Relaxed surfaces of ZrO2 (Pbca)

Miller indices refer to the conventional cell with roughly a = 10.2 Å, b = 5.2 Å, c = 5.3 Å. A slab's termination, or an adsorbate's site, needn't be the most stable one. Unless it was free, the lattice is the bulk crystal's, which may come from another functional.

A (211) slab (64 O and 32 Zr atoms), relaxed in r2SCAN:
96
Lattice="7.4483 0 0 -0.1699 12.648 0 0 0 26.5979" pbc="T T F"
O 1.866 3.39 7.541
O 2.321 10.746 7.602
O 4.312 0.466 7.74
O 0.548 0.664 7.919
O 7.177 9.438 8.036
O 1.277 6.44 8.196
Zr 2.534 1.706 8.302
O 5.037 6.62 8.399
Zr 6.012 1.417 8.547
O 4.361 2.83 8.539
Zr 0.616 11.251 8.498
O 6.795 3.411 8.604
Zr 3.863 11.284 8.748
Zr 7.024 7.644 8.845
Zr 1.158 4.439 9.07
Zr 5.165 4.634 9.125
Zr 3.011 7.308 9.139
O 6 11.876 9.118
O 3.871 9.209 9.34
O 2.322 12.403 9.53
O 3.123 5.234 9.676
O 1.814 2.556 9.979
O 6.897 5.599 9.983
O 1.282 8.147 10.039
O 5.772 1.361 10.533
O 6.202 8.405 10.571
O 0.542 10.87 10.613
O 4.218 11.262 10.937
O 5.025 4.148 11.144
O 3.619 7.277 11.105
Zr 6.267 12.077 11.259
Zr 4.469 9.16 11.407
O 1.347 4.542 11.493
Zr 2.225 11.93 11.615
O 0.697 0.539 11.714
Zr 0.452 8.943 11.726
O 3.223 1.157 11.921
Zr 3.299 5.354 11.904
Zr 1.525 2.431 12.039
Zr 6.811 5.191 12.084
O 2.456 9.78 12.146
Zr 4.946 2.24 12.289
O 6.19 10.182 12.397
O 0.149 7.056 12.473
O 6.95 3.058 12.648
O 5.627 0.353 12.928
O 3.244 3.464 12.995
O 5.057 5.851 13.029
O 2.561 6.293 13.569
O 4.374 8.681 13.603
O 1.991 11.791 13.67
O 0.668 9.086 13.95
O 0.021 5.088 14.125
O 1.428 1.962 14.201
Zr 2.672 9.905 14.309
O 5.162 2.364 14.452
Zr 0.807 6.953 14.514
Zr 6.093 9.713 14.559
Zr 4.319 6.79 14.694
O 4.395 10.987 14.676
Zr 7.166 3.201 14.872
O 6.921 11.606 14.884
Zr 5.393 0.214 14.983
O 6.271 7.602 15.105
Zr 3.149 2.985 15.191
Zr 1.351 0.067 15.339
O 3.999 4.867 15.493
O 2.593 7.996 15.454
O 3.4 0.883 15.661
O 7.076 1.275 15.985
O 1.416 3.739 16.027
O 1.846 10.783 16.065
O 6.336 3.997 16.559
O 0.722 6.545 16.615
O 5.804 9.589 16.619
O 4.495 6.911 16.921
O 5.126 12.389 17.068
O 3.747 2.935 17.258
O 1.618 0.269 17.48
Zr 4.607 4.836 17.459
Zr 2.453 7.51 17.473
Zr 6.46 7.705 17.527
Zr 0.594 4.501 17.753
Zr 3.755 0.861 17.85
O 0.823 8.734 17.994
Zr 7.002 0.893 18.1
O 3.258 9.314 18.059
Zr 1.606 10.727 18.051
O 2.581 5.524 18.199
Zr 5.084 10.438 18.296
O 6.341 5.704 18.402
O 0.441 2.707 18.562
O 7.07 11.48 18.679
O 3.306 11.679 18.858
O 5.297 1.399 18.996
O 5.752 8.754 19.057

A (111) slab (48 O and 24 Zr atoms), relaxed in r2SCAN:
72
Lattice="7.4483 0 0 3.6392 10.8806 0 0 0 25.045" pbc="T T F"
O 5.02 5.899 7.564
O 5.72 2.9 7.749
O 8.922 6.108 7.656
O 7.62 8.836 7.861
Zr 3.329 7.021 8.089
Zr 6.771 7.134 8.247
O 0.712 0.196 8.736
O 8.234 2.643 8.73
O 5.012 8.167 8.678
O 4.4 0.605 8.837
O 3.207 3.251 8.9
Zr 6.411 1.479 8.956
Zr 5.041 4.255 8.966
Zr 8.944 4.482 8.974
O 10.014 8.584 9.1
Zr 2.419 1.322 9.256
O 6.965 5.234 9.327
O 3.249 5.729 9.558
Zr 8.213 9.547 9.668
O 7.356 7.622 10.119
Zr 4.236 9.482 10.104
O 5.82 2.777 10.346
O 6.268 10.28 10.344
O 9.942 10.701 10.511
O 8.878 4.596 11.041
O 2.103 1.782 11.194
O 5.147 5.058 11.245
Zr 7.121 5.96 11.415
O 3.968 7.758 11.397
Zr 3.183 5.857 11.738
O 8.14 9.667 12.099
O 4.46 10.157 12.226
O 8.869 6.803 12.301
Zr 2.848 0.138 12.377
O 4.534 1.324 12.423
Zr 5.376 3.222 12.385
O 7.063 1.912 12.622
Zr 6.221 0.015 12.66
Zr 1.301 3.099 12.668
O 6.367 7.314 12.744
O 3.328 3.96 12.818
O 7.097 4.451 12.946
Zr 4.605 8.261 13.307
O 3.82 6.359 13.648
Zr 8.116 8.157 13.63
O 10.09 9.059 13.8
O 2.046 1.454 13.851
O 6.358 9.521 14.004
O 5.295 3.416 14.534
O 5.778 0.46 14.699
O 1.52 3.837 14.701
Zr 3.552 4.635 14.941
O 7.881 6.495 14.926
Zr 7.024 4.57 15.377
O 4.539 8.388 15.487
O 8.271 8.883 15.718
Zr 1.73 1.915 15.789
O 5.223 5.533 15.945
Zr 5.186 1.758 16.089
Zr 6.293 9.635 16.071
Zr 10.195 9.862 16.079
O 4.581 10.866 16.145
O 7.197 2.631 16.208
O 3.363 0.593 16.315
O 3.436 3.041 16.309
O 2.776 5.95 16.367
Zr 8.465 6.983 16.798
Zr 4.459 7.096 16.956
O 7.617 5.281 17.184
O 5.877 0.337 17.296
O 6.315 8.009 17.389
O 2.768 8.218 17.481

A (011) slab (48 O and 24 Zr atoms), relaxed in r2SCAN:
72
Lattice="7.4483 0 0 0 10.2238 0 0 0 26.8078" pbc="T T F"
O 0.147 0.226 7.569
O 5.09 7.51 8.154
O 1.484 7.711 8.228
Zr 3.394 8.699 8.319
Zr 6.854 8.845 8.425
O 2.691 0.314 8.556
O 5.113 9.941 8.685
Zr 0.801 1.317 9.136
O 5.707 4.813 9.342
O 6.29 2.14 9.367
O 2.533 2.619 9.381
Zr 4.282 1.428 9.529
Zr 1.504 6.622 10.02
Zr 5.044 6.431 10.124
O 6.963 7.466 10.11
O 3.265 8.01 10.149
O 0.239 9.85 10.056
O 0.761 4.793 10.408
O 3.189 5.458 10.371
Zr 6.442 3.714 10.853
O 3.912 0.352 11.207
O 0.712 2.358 11.215
O 4.457 2.859 11.183
Zr 2.419 3.676 11.197
Zr 7.135 8.827 11.849
O 5.746 5.455 11.856
O 1.448 7.443 11.911
O 5.149 7.969 11.963
Zr 3.178 8.868 12.18
O 6.365 0.366 12.465
O 1.433 9.917 12.513
Zr 4.649 1.461 12.881
O 2.651 2.338 13.006
O 2.046 4.852 13.001
O 6.329 2.815 13.055
Zr 0.617 1.458 13.2
Zr 5.352 6.57 13.608
O 3.317 7.45 13.802
O 7.087 7.927 13.753
O 3.922 9.964 13.807
Zr 1.32 6.573 13.927
O 4.536 4.805 14.295
O 7.052 5.477 14.343
Zr 2.79 3.756 14.627
O 0.819 2.857 14.845
O 4.521 2.331 14.897
O 0.222 0.343 14.951
Zr 6.282 3.715 14.959
O 2.057 5.464 15.601
O 5.256 7.47 15.593
O 1.511 7.971 15.624
Zr 3.549 8.787 15.61
Zr 6.975 8.826 15.955
O 2.78 0.346 16.437
O 5.207 9.904 16.4
Zr 0.925 1.319 16.684
O 6.454 2.354 16.698
O 2.704 2.898 16.659
Zr 4.464 1.51 16.788
O 5.729 4.738 16.751
Zr 1.687 6.54 17.279
O 7.126 7.252 17.441
O 3.436 7.731 17.427
O 0.262 9.925 17.466
Zr 5.168 6.429 17.671
O 0.856 4.83 18.123
O 3.278 5.425 18.252
Zr 6.563 3.733 18.383
Zr 2.575 3.587 18.489
O 4.484 2.599 18.579
O 0.878 2.398 18.653
O 5.821 5.338 19.239

A (101) slab (48 O and 24 Zr atoms), relaxed in r2SCAN:
72
Lattice="5.2063 0 0 0 11.5281 0 0 0 28.9797" pbc="T T F"
O 4.368 3.161 7.899
O 1.322 8.306 7.858
O 1.438 0.053 8.252
O 4.165 0.114 8.275
Zr 0.283 9.867 8.365
Zr 3.008 4.48 8.603
Zr 0.128 1.699 8.862
O 3.93 6.317 8.891
O 3.681 9.293 9.002
O 1.744 2.997 9.167
O 1.415 5.814 9.232
Zr 2.419 7.666 9.462
Zr 2.852 11.205 9.751
O 1.284 9.614 10.158
O 3.676 4.257 10.444
O 3.937 1.478 10.46
O 1.314 1.023 10.715
Zr 5.094 5.837 10.653
Zr 2.358 2.806 11.249
O 3.91 7.614 11.204
O 4.129 10.599 11.337
O 1.337 7.299 11.403
O 0.978 4.267 11.555
Zr 0.155 9.037 11.994
Zr 4.989 0.781 12.247
O 4.325 5.627 12.73
O 3.875 2.655 12.826
O 1.051 10.753 12.831
Zr 2.824 6.997 13.049
O 1.279 2.227 13.066
Zr 0.209 4.097 13.542
O 3.898 8.838 13.56
O 3.639 0.288 13.735
O 1.272 8.405 13.804
O 1.708 5.466 13.891
Zr 2.383 10.267 14.355
Zr 2.823 2.038 14.624
O 3.498 6.84 15.089
O 1.567 0.489 15.244
O 3.934 3.901 15.176
O 1.308 3.467 15.42
Zr 4.997 8.208 15.438
Zr 2.382 5.308 15.931
O 3.928 10.078 15.914
O 4.155 1.552 16.149
O 0.882 6.678 16.249
O 1.332 9.65 16.153
Zr 0.217 11.524 16.733
Zr 5.052 3.268 16.986
O 4.228 8.038 17.425
O 1.077 1.706 17.642
O 3.87 5.006 17.577
Zr 2.849 9.499 17.73
O 1.296 4.691 17.775
Zr 0.112 6.468 18.327
O 3.892 11.282 18.265
O 1.53 8.048 18.535
O 1.269 10.827 18.52
O 3.923 2.691 18.822
Zr 2.354 1.1 19.229
Zr 2.788 4.639 19.518
O 3.792 6.491 19.748
O 3.462 9.308 19.812
O 1.526 3.013 19.978
O 1.276 5.988 20.089
Zr 5.078 10.606 20.118
Zr 2.198 7.826 20.377
Zr 4.924 2.438 20.615
O 1.042 0.664 20.705
O 3.768 0.725 20.727
O 3.884 4 21.121
O 0.838 9.145 21.081
